Relaxed point defects in GaFe4Mn (P3m1)

Each is one defect in a periodic cell, named by the atoms that it adds and removes. Nearby atoms may have rearranged, and its site needn't be the most stable one. Unless it was free, the lattice is the bulk crystal's, which may come from another functional.

One Mn vacancy (Fe48Ga12Mn11, net moment 152 μB), relaxed in r2SCAN:
71
Lattice="8.159 0 -5.0113 -4.0795 7.0659 -5.0113 4.0795 7.0659 5.0113" pbc="T T T"
Fe 6.131 3.524 -7.465
Fe 4.14 7.022 -7.433
Fe 2.074 5.901 -6.658
Fe 6.133 5.889 -6.654
Fe 4.071 9.434 -6.64
Fe 6.114 8.271 -5.959
Fe 4.105 4.697 -5.901
Fe 2.064 8.268 -5.93
Ga 8.164 0.118 -4.952
Ga 6.197 3.492 -4.963
Ga 0.039 7.066 -5.025
Ga 2.06 3.534 -4.946
Ga 4.101 7.062 -4.939
Ga 1.991 10.6 -4.921
Ga 6.126 10.64 -4.94
Fe 4.14 2.333 -4.125
Fe 2.041 5.903 -4.135
Fe 6.172 5.855 -4.111
Fe -2.049 5.985 -4.126
Fe -0.085 9.406 -4.109
Fe 4.074 9.439 -4.143
Fe 8.164 9.436 -4.137
Fe 6.13 13.042 -4.118
Mn 6.406 1.359 -3.425
Mn 8.153 4.388 -3.423
Mn -0.011 4.74 -3.398
Mn 4.061 4.724 -3.372
Mn 6.117 8.247 -3.38
Fe -2.166 8.326 -3.384
Mn 2.025 8.268 -3.386
Mn 4.096 11.796 -3.386
Mn 8.168 11.788 -3.374
Fe 4.156 0.046 -2.528
Fe 8.153 6.995 -2.529
Fe -0.043 7.108 -2.517
Fe 4.066 7.088 -2.452
Fe 6.125 10.609 -2.453
Fe 2.013 3.546 -2.447
Fe 6.028 3.593 -2.398
Fe -1.966 10.587 -2.422
Fe 2.052 10.622 -2.447
Fe 2.021 5.926 -1.667
Fe 10.188 5.868 -1.655
Fe 4.086 9.442 -1.651
Fe 8.148 9.407 -1.665
Fe 2.069 12.98 -1.66
Fe -0.003 2.357 -1.585
Fe 4.068 2.361 -1.641
Fe 6.094 5.9 -1.635
Fe 0.025 9.444 -1.638
Fe 0.001 4.746 -0.977
Fe 10.168 8.222 -0.977
Fe 2.069 1.169 -0.913
Fe 4.032 4.715 -0.886
Fe 8.136 4.689 -0.917
Fe 2.052 8.277 -0.914
Fe 6.102 8.253 -0.908
Fe 0.015 11.819 -0.889
Fe 4.101 11.787 -0.918
Ga 0.001 7.105 -0.017
Ga 8.128 7.052 -0.021
Ga 1.939 3.478 0.059
Ga 4.057 7.067 0.067
Ga 2.05 10.649 0.065
Fe 1.979 5.848 0.878
Fe 6.115 5.897 0.885
Fe 4.078 9.435 0.889
Mn 4.074 4.726 1.645
Mn 2.033 8.23 1.616
Mn 6.13 8.257 1.628
Fe 4.076 7.085 2.567

One Fe vacancy (Fe47Ga12Mn12, net moment 153.1 μB), relaxed in r2SCAN:
71
Lattice="8.159 0 -5.0113 -4.0795 7.0659 -5.0113 4.0795 7.0659 5.0113" pbc="T T T"
Fe 6.13 3.515 -7.47
Fe 4.075 6.957 -7.414
Fe 2.045 5.871 -6.651
Fe 6.119 5.885 -6.656
Fe 4.08 9.421 -6.626
Fe 4.093 4.684 -5.909
Fe 2.059 8.243 -5.936
Fe 6.11 8.26 -5.936
Ga 8.157 0.077 -4.974
Ga 2.055 3.52 -4.951
Ga 6.187 3.496 -4.974
Ga 0.023 7.05 -5.044
Ga 4.104 7.045 -4.93
Ga 2.009 10.588 -4.93
Ga 6.125 10.631 -4.93
Fe 4.147 2.327 -4.127
Fe 6.186 5.842 -4.105
Fe 2.035 5.889 -4.139
Fe -2.049 5.961 -4.127
Fe -0.074 9.386 -4.105
Fe 4.08 9.421 -4.136
Fe 8.161 9.417 -4.139
Fe 6.126 13.035 -4.105
Mn 6.44 1.369 -3.437
Mn 8.165 4.337 -3.437
Mn -0.015 4.724 -3.403
Mn 4.061 4.718 -3.382
Mn 6.119 8.229 -3.389
Mn 2.027 8.251 -3.389
Mn -2.366 8.425 -3.437
Mn 4.092 11.784 -3.389
Mn 8.162 11.757 -3.382
Fe 4.151 0.041 -2.541
Fe 2.019 3.532 -2.459
Fe 8.159 6.983 -2.541
Fe -0.072 7.108 -2.541
Fe 4.068 7.075 -2.453
Fe 2.053 10.604 -2.453
Fe 6.117 10.585 -2.453
Fe 6.027 3.591 -2.403
Fe -1.943 10.65 -2.403
Fe 2.023 5.91 -1.669
Fe 8.148 9.396 -1.669
Fe 2.067 12.958 -1.669
Fe 0 2.355 -1.583
Fe 4.077 2.357 -1.645
Fe 6.101 5.892 -1.64
Fe 10.201 5.889 -1.645
Fe 0.013 9.435 -1.64
Fe 4.08 9.421 -1.649
Fe 2.065 1.163 -0.983
Fe 0 4.74 -0.983
Fe 10.173 8.229 -0.983
Fe 4.049 4.712 -0.898
Fe 8.149 4.694 -0.924
Fe 6.104 8.243 -0.92
Fe 2.048 8.257 -0.92
Fe 0.017 11.802 -0.898
Fe 4.087 11.763 -0.92
Ga 1.974 3.493 0.037
Ga 0.002 7.094 -0.033
Ga 8.134 7.054 -0.033
Ga 4.06 7.059 0.06
Ga 2.044 10.619 0.06
Fe 1.981 5.844 0.885
Fe 6.122 5.892 0.873
Fe 4.08 9.421 0.889
Mn 4.095 4.723 1.629
Mn 2.035 8.224 1.609
Mn 6.138 8.25 1.609
Fe 4.09 7.084 2.553

One Ga vacancy (Fe48Ga11Mn12, net moment 159.2 μB), relaxed in r2SCAN:
71
Lattice="8.159 0 -5.0113 -4.0795 7.0659 -5.0113 4.0795 7.0659 5.0113" pbc="T T T"
Fe 4.08 7.066 -7.529
Fe 2.079 5.896 -6.691
Fe 6.093 5.919 -6.691
Fe 4.066 9.383 -6.691
Fe 4.102 4.688 -5.856
Fe 2.009 8.236 -5.856
Fe 6.127 8.274 -5.856
Ga 2.034 3.536 -4.978
Ga 4.08 7.066 -4.964
Ga 8.159 7.059 -4.978
Ga 2.046 10.603 -4.978
Ga 6.178 3.466 -4.943
Ga -0.087 7.048 -4.943
Ga 6.148 10.683 -4.943
Fe 8.166 1.672 -4.449
Fe -2.635 6.224 -4.449
Fe 6.707 13.302 -4.449
Fe 6.127 5.844 -4.16
Fe 1.998 5.904 -4.16
Fe 4.114 9.45 -4.16
Fe 4.037 2.359 -4.124
Fe 8.177 9.382 -4.124
Fe 0.025 9.456 -4.124
Mn 8.153 4.495 -3.456
Mn -0.184 4.823 -3.456
Mn 4.269 11.879 -3.456
Mn 4.055 4.737 -3.362
Mn 6.109 8.21 -3.362
Mn 2.074 8.252 -3.362
Mn 6.056 1.24 -3.273
Mn -1.954 8.267 -3.273
Mn 8.136 11.691 -3.273
Fe 4.066 0.059 -2.453
Fe 2.009 3.594 -2.499
Fe 8.122 7.009 -2.499
Fe -1.982 10.581 -2.453
Fe 2.108 10.595 -2.499
Fe 10.155 10.558 -2.453
Fe 6.042 3.561 -2.441
Fe 0.063 7.119 -2.441
Fe 4.08 7.066 -2.422
Fe 6.133 10.518 -2.441
Fe -0.017 2.469 -1.761
Fe 10.109 5.816 -1.761
Fe 2.147 12.913 -1.761
Fe 2.019 5.907 -1.673
Fe 6.113 5.861 -1.673
Fe 4.106 9.43 -1.673
Fe 4.043 2.38 -1.64
Fe 0.04 9.441 -1.64
Fe 8.156 9.377 -1.64
Fe 8.141 4.655 -0.99
Fe -0.039 4.755 -0.99
Fe 4.137 11.789 -0.99
Fe 1.993 1.162 -0.861
Fe 4.047 4.737 -0.876
Fe 6.113 8.202 -0.876
Fe 10.236 8.211 -0.861
Fe 2.079 8.259 -0.876
Fe 0.009 11.825 -0.861
Ga 1.961 3.472 0.028
Ga 8.251 7.028 0.028
Ga 2.027 10.697 0.028
Ga 4.08 7.066 0.193
Fe 1.995 5.813 0.817
Fe 6.207 5.887 0.817
Fe 4.036 9.498 0.817
Mn 4.117 4.809 1.676
Mn 2.106 8.162 1.676
Mn 6.015 8.227 1.676
Fe 4.08 7.066 3.163
